Relaxed crystal structures

LaMg5P4 (P-3m1), relaxed in r2SCAN:
{"group": "P-3m1", "cell": {"a": 4.202, "c": 13.661}, "sites": [["La", "1a", 0, 0, 0], ["Mg", "1b", 0, 0, 0.5], ["Mg", "2d", "1/3", "2/3", 0.1939], ["Mg", "2d", "1/3", "2/3", 0.6674], ["P", "2d", "1/3", "2/3", 0.3879], ["P", "2d", "1/3", "2/3", 0.8619]]}

LaPt2Pb (P63/mmc), relaxed in r2SCAN:
{"group": "P6_3/mmc", "cell": {"a": 4.756, "c": 9.327}, "sites": [["La", "2c", "1/3", "2/3", 0.25], ["Pb", "2a", 0, 0, 0], ["Pt", "4f", "1/3", "2/3", 0.5927]]}

La2Pt4InPb (P-3m1), relaxed in r2SCAN:
{"group": "P-3m1", "cell": {"a": 4.683, "c": 9.438}, "sites": [["La", "2d", "1/3", "2/3", 0.2492], ["In", "1a", 0, 0, 0], ["Pb", "1b", 0, 0, 0.5], ["Pt", "2d", "1/3", "2/3", 0.596], ["Pt", "2d", "1/3", "2/3", 0.9189]]}

La2IrPtAs2 (P-3m1), relaxed in r2SCAN:
{"group": "P-3m1", "cell": {"a": 4.318, "c": 16.65}, "sites": [["La", "1a", 0, 0, 0], ["La", "1b", 0, 0, 0.5], ["La", "2c", 0, 0, 0.2464], ["Ir", "2d", "1/3", "2/3", 0.1274], ["Pt", "2d", "1/3", "2/3", 0.3756], ["As", "2d", "1/3", "2/3", 0.6236], ["As", "2d", "1/3", "2/3", 0.8766]]}

La2Pt2SiAs (P-3m1), relaxed in r2SCAN:
{"group": "P-3m1", "cell": {"a": 4.299, "c": 16.885}, "sites": [["La", "1a", 0, 0, 0], ["La", "1b", 0, 0, 0.5], ["La", "2c", 0, 0, 0.2513], ["Pt", "2d", "1/3", "2/3", 0.1272], ["Pt", "2d", "1/3", "2/3", 0.3764], ["As", "2d", "1/3", "2/3", 0.6215], ["Si", "2d", "1/3", "2/3", 0.8735]]}

La2Pt2AsP (P-3m1), relaxed in r2SCAN:
{"group": "P-3m1", "cell": {"a": 4.31, "c": 16.332}, "sites": [["La", "1a", 0, 0, 0], ["La", "1b", 0, 0, 0.5], ["La", "2c", 0, 0, 0.2464], ["Pt", "2d", "1/3", "2/3", 0.1252], ["Pt", "2d", "1/3", "2/3", 0.3695], ["As", "2d", "1/3", "2/3", 0.6225], ["P", "2d", "1/3", "2/3", 0.8781]]}

La3Pt3As2P (P-3m1), relaxed in r2SCAN:
{"group": "P-3m1", "cell": {"a": 4.331, "c": 24.509}, "sites": [["La", "1a", 0, 0, 0], ["La", "1b", 0, 0, 0.5], ["La", "2c", 0, 0, 0.164], ["La", "2c", 0, 0, 0.3322], ["Pt", "2d", "1/3", "2/3", 0.0821], ["Pt", "2d", "1/3", "2/3", 0.7493], ["Pt", "2d", "1/3", "2/3", 0.5866], ["P", "2d", "1/3", "2/3", 0.9174], ["As", "2d", "1/3", "2/3", 0.2462], ["As", "2d", "1/3", "2/3", 0.4186]]}
